Relaxed structures from a DFT study of the etch step (*Si)2(*SiBr)SiBr + HCl(g) → (*Si)2SiBrCl + *SiHBr (HCl breaking the Si-Si dimer bond) on Si(100)-(2×1), with one Br on each dimer atom

They can include metastable forms, forms that only their symmetry keeps from distorting, and reference structures, such as a clean host or a free molecule. Many lattices were held, and may come from another functional. Learned potentials proposed many of the starting structures, and made any amorphous part.

A slab (8 Br, 1 Cl, 17 H and 56 Si atoms), relaxed in r2SCAN+rVV10 with the first 32 atoms held:
82
Lattice="10.8715 0 0 0 10.8715 0 0 0 27.5" pbc="T T F"
H 0.806 0.806 6.004
H 6.24 0.804 6
H 1.912 1.912 6.004
H 7.349 1.914 6
H 3.524 3.524 6.004
H 8.958 3.522 6
H 4.63 4.63 6.004
H 10.067 4.632 6
H 0.804 6.24 6
H 6.242 6.242 6.004
H 1.914 7.349 6
H 7.348 7.348 6.004
H 3.522 8.958 6
H 8.959 8.959 6.004
H 4.632 10.067 6
H 10.066 10.066 6.004
Si 0 0 6.927
Si 5.436 0 6.927
Si 2.718 2.718 6.927
Si 8.154 2.718 6.927
Si 0 5.436 6.927
Si 5.436 5.436 6.927
Si 2.718 8.154 6.927
Si 8.154 8.154 6.927
Si 4.077 1.359 8.286
Si 9.513 1.359 8.286
Si 1.359 4.077 8.286
Si 6.795 4.077 8.286
Si 4.077 6.795 8.286
Si 9.513 6.795 8.286
Si 1.359 9.513 8.286
Si 6.795 9.513 8.286
Si 8.132 0.022 9.64
Si 5.458 2.696 9.64
Si 10.849 2.74 9.64
Si 8.176 5.414 9.641
Si 2.695 5.458 9.64
Si 0.022 8.132 9.64
Si 5.414 8.176 9.64
Si 2.74 10.849 9.641
Si 1.359 1.359 10.916
Si 4.077 4.077 10.916
Si 6.795 6.795 10.918
Si 9.512 9.512 10.918
Si 6.795 1.359 11.074
Si 9.513 4.077 11.074
Si 1.358 6.795 11.075
Si 4.077 9.511 11.075
Si 0 0 12.236
Si 2.718 2.718 12.235
Si 5.434 5.436 12.236
Si 8.153 8.154 12.238
Si 8.154 2.718 12.47
Si 10.87 5.437 12.471
Si 2.717 8.153 12.471
Si 5.437 10.87 12.47
Si 9.577 1.292 13.717
Si 4.011 1.423 13.714
Si 1.424 4.011 13.715
Si 6.73 4.144 13.715
Si 4.142 6.729 13.718
Si 9.445 6.861 13.721
Si 6.861 9.446 13.721
Si 1.291 9.577 13.716
Si 2.211 0.506 14.92
Si 0.504 2.213 14.921
Si 4.932 3.221 14.918
Si 3.224 4.928 14.923
Si 7.647 5.94 14.929
Si 5.938 7.649 14.928
Si 10.367 8.659 14.929
Si 8.659 10.367 14.929
Br 2.72 0.014 17.026
Br 8.145 0.021 17.022
Br 0.007 2.724 17.024
Br 5.445 2.709 17.02
Br 2.717 5.415 17.031
Br 8.16 5.413 17.022
Br 0.023 8.141 17.021
Br 5.407 8.167 17.02
H 2.846 2.721 18.647
Cl 2.738 2.654 19.923

A slab (8 Br, 1 Cl, 17 H and 56 Si atoms), relaxed in r2SCAN+rVV10 with the first 32 atoms held:
82
Lattice="10.8715 0 0 0 10.8715 0 0 0 27.5" pbc="T T F"
H 0.806 0.806 6.004
H 6.24 0.804 6
H 1.912 1.912 6.004
H 7.349 1.914 6
H 3.524 3.524 6.004
H 8.958 3.522 6
H 4.63 4.63 6.004
H 10.067 4.632 6
H 0.804 6.24 6
H 6.242 6.242 6.004
H 1.914 7.349 6
H 7.348 7.348 6.004
H 3.522 8.958 6
H 8.959 8.959 6.004
H 4.632 10.067 6
H 10.066 10.066 6.004
Si 0 0 6.927
Si 5.436 0 6.927
Si 2.718 2.718 6.927
Si 8.154 2.718 6.927
Si 0 5.436 6.927
Si 5.436 5.436 6.927
Si 2.718 8.154 6.927
Si 8.154 8.154 6.927
Si 4.077 1.359 8.286
Si 9.513 1.359 8.286
Si 1.359 4.077 8.286
Si 6.795 4.077 8.286
Si 4.077 6.795 8.286
Si 9.513 6.795 8.286
Si 1.359 9.513 8.286
Si 6.795 9.513 8.286
Si 8.131 0.022 9.64
Si 5.458 2.696 9.64
Si 10.85 2.74 9.641
Si 8.176 5.414 9.64
Si 2.695 5.458 9.64
Si 0.022 8.132 9.64
Si 5.414 8.176 9.641
Si 2.74 10.85 9.64
Si 1.359 1.358 10.917
Si 4.076 4.076 10.916
Si 6.795 6.795 10.917
Si 9.512 9.512 10.917
Si 6.794 1.359 11.074
Si 9.512 4.077 11.075
Si 1.359 6.795 11.075
Si 4.076 9.513 11.075
Si 2.718 2.717 12.236
Si 5.435 5.435 12.235
Si 8.154 8.153 12.237
Si 0 10.87 12.236
Si 5.437 -0.001 12.472
Si 8.154 2.716 12.47
Si 0 5.436 12.471
Si 2.717 8.154 12.471
Si 9.579 1.291 13.716
Si 4.009 1.423 13.718
Si 1.422 4.008 13.717
Si 6.73 4.142 13.716
Si 4.144 6.731 13.715
Si 9.448 6.862 13.719
Si 6.862 9.447 13.718
Si 1.292 9.578 13.718
Si 2.212 0.502 14.928
Si 0.503 2.211 14.927
Si 4.928 3.225 14.92
Si 3.221 4.934 14.918
Si 7.65 5.939 14.924
Si 5.943 7.648 14.925
Si 10.367 8.66 14.93
Si 8.658 10.369 14.927
Br 8.134 0.023 17.018
Br 5.426 2.721 17.03
Br 10.856 2.729 17.021
Br 2.714 5.449 17.021
Br 8.152 5.414 17.022
Br 0.01 8.14 17.025
Br 5.438 8.145 17.028
Br 2.735 10.85 17.019
H 5.221 5.175 18.671
Cl 5.385 5.478 19.907

A slab (8 Br, 1 Cl, 17 H and 56 Si atoms), relaxed in r2SCAN+rVV10 with the first 32 atoms held:
82
Lattice="10.8715 0 0 0 10.8715 0 0 0 27.5" pbc="T T F"
H 0.806 0.806 6.004
H 6.24 0.804 6
H 1.912 1.912 6.004
H 7.349 1.914 6
H 3.524 3.524 6.004
H 8.958 3.522 6
H 4.63 4.63 6.004
H 10.067 4.632 6
H 0.804 6.24 6
H 6.242 6.242 6.004
H 1.914 7.349 6
H 7.348 7.348 6.004
H 3.522 8.958 6
H 8.959 8.959 6.004
H 4.632 10.067 6
H 10.066 10.066 6.004
Si 0 0 6.927
Si 5.436 0 6.927
Si 2.718 2.718 6.927
Si 8.154 2.718 6.927
Si 0 5.436 6.927
Si 5.436 5.436 6.927
Si 2.718 8.154 6.927
Si 8.154 8.154 6.927
Si 4.077 1.359 8.286
Si 9.513 1.359 8.286
Si 1.359 4.077 8.286
Si 6.795 4.077 8.286
Si 4.077 6.795 8.286
Si 9.513 6.795 8.286
Si 1.359 9.513 8.286
Si 6.795 9.513 8.286
Si 8.132 0.022 9.64
Si 5.458 2.696 9.64
Si 10.851 2.74 9.641
Si 8.176 5.413 9.641
Si 2.696 5.457 9.64
Si 0.021 8.132 9.64
Si 5.414 8.176 9.64
Si 2.74 10.849 9.64
Si 1.359 1.357 10.917
Si 4.076 4.076 10.918
Si 6.797 6.796 10.916
Si 9.511 9.512 10.917
Si 6.795 1.358 11.074
Si 9.515 4.077 11.074
Si 1.359 6.795 11.073
Si 4.078 9.513 11.074
Si -0.001 -0.001 12.236
Si 2.717 2.717 12.237
Si 5.435 5.438 12.233
Si 8.152 8.156 12.238
Si 5.436 0 12.472
Si 8.155 2.717 12.469
Si 0 5.438 12.472
Si 2.716 8.155 12.469
Si 9.579 1.292 13.717
Si 4.009 1.422 13.719
Si 1.422 4.009 13.717
Si 6.731 4.145 13.711
Si 4.143 6.731 13.715
Si 9.447 6.863 13.718
Si 6.862 9.45 13.721
Si 1.291 9.579 13.717
Si 2.21 0.504 14.928
Si 0.502 2.213 14.928
Si 4.929 3.228 14.914
Si 3.22 4.934 14.92
Si 7.646 5.943 14.92
Si 5.939 7.651 14.926
Si 10.366 8.66 14.929
Si 8.658 10.369 14.93
Br 8.143 0.016 17.026
Br 5.452 2.724 17.021
Br 10.852 2.735 17.02
Br 2.723 5.443 17.023
Br 8.15 5.426 17.021
Br 0.014 8.137 17.022
Br 5.429 8.145 17.028
Br 2.73 10.857 17.022
H 5.441 5.044 18.685
Cl 5.392 5.435 19.907

A slab (8 Br, 1 Cl, 17 H and 56 Si atoms), relaxed in r2SCAN+rVV10 with the first 32 atoms held:
82
Lattice="10.8715 0 0 0 10.8715 0 0 0 27.5" pbc="T T F"
H 0.806 0.806 6.004
H 6.24 0.804 6
H 1.912 1.912 6.004
H 7.349 1.914 6
H 3.524 3.524 6.004
H 8.958 3.522 6
H 4.63 4.63 6.004
H 10.067 4.632 6
H 0.804 6.24 6
H 6.242 6.242 6.004
H 1.914 7.349 6
H 7.348 7.348 6.004
H 3.522 8.958 6
H 8.959 8.959 6.004
H 4.632 10.067 6
H 10.066 10.066 6.004
Si 0 0 6.927
Si 5.436 0 6.927
Si 2.718 2.718 6.927
Si 8.154 2.718 6.927
Si 0 5.436 6.927
Si 5.436 5.436 6.927
Si 2.718 8.154 6.927
Si 8.154 8.154 6.927
Si 4.077 1.359 8.286
Si 9.513 1.359 8.286
Si 1.359 4.077 8.286
Si 6.795 4.077 8.286
Si 4.077 6.795 8.286
Si 9.513 6.795 8.286
Si 1.359 9.513 8.286
Si 6.795 9.513 8.286
Si 8.134 0.019 9.636
Si 5.453 2.695 9.64
Si 10.868 2.742 9.64
Si 8.168 5.423 9.628
Si 0.026 8.128 9.645
Si 5.409 8.168 9.641
Si 2.728 10.86 9.642
Si 2.697 5.458 9.652
Si 4.078 4.073 10.933
Si 6.787 6.783 10.924
Si 9.517 9.515 10.916
Si 1.38 1.384 10.95
Si 9.537 4.113 11.034
Si 6.792 1.354 11.061
Si 1.365 6.799 11.093
Si 4.033 9.483 11.055
Si 0.015 -0.001 12.234
Si 8.153 8.147 12.226
Si 2.738 2.748 12.307
Si 5.444 5.41 12.261
Si 8.207 2.735 12.386
Si 5.401 10.831 12.406
Si 10.857 5.464 12.486
Si 2.704 8.144 12.524
Si 4.024 1.345 13.711
Si 9.578 1.322 13.657
Si 6.851 4.143 13.663
Si 6.801 9.421 13.653
Si 1.379 4.029 13.762
Si 4.16 6.686 13.756
Si 9.457 6.926 13.756
Si 1.246 9.584 13.775
H 4.183 4.049 14.782
Si 8.519 10.464 14.807
Si 0.47 2.199 14.945
Si 5.247 2.973 14.863
Si 7.689 5.953 14.929
Si 5.949 7.628 14.942
Si 2.204 0.507 14.953
Si 10.224 8.813 14.987
Si 2.775 5.334 15.141
Br 1.675 7.1 15.986
Br 7.757 0.157 16.805
Br 2.782 0.028 17.044
Br 10.716 2.604 17.035
Br 5.739 2.781 16.995
Cl 2.967 4.436 16.997
Br 8.309 5.486 17.007
Br 5.398 8.038 17.054
Br 10.282 8.79 17.238
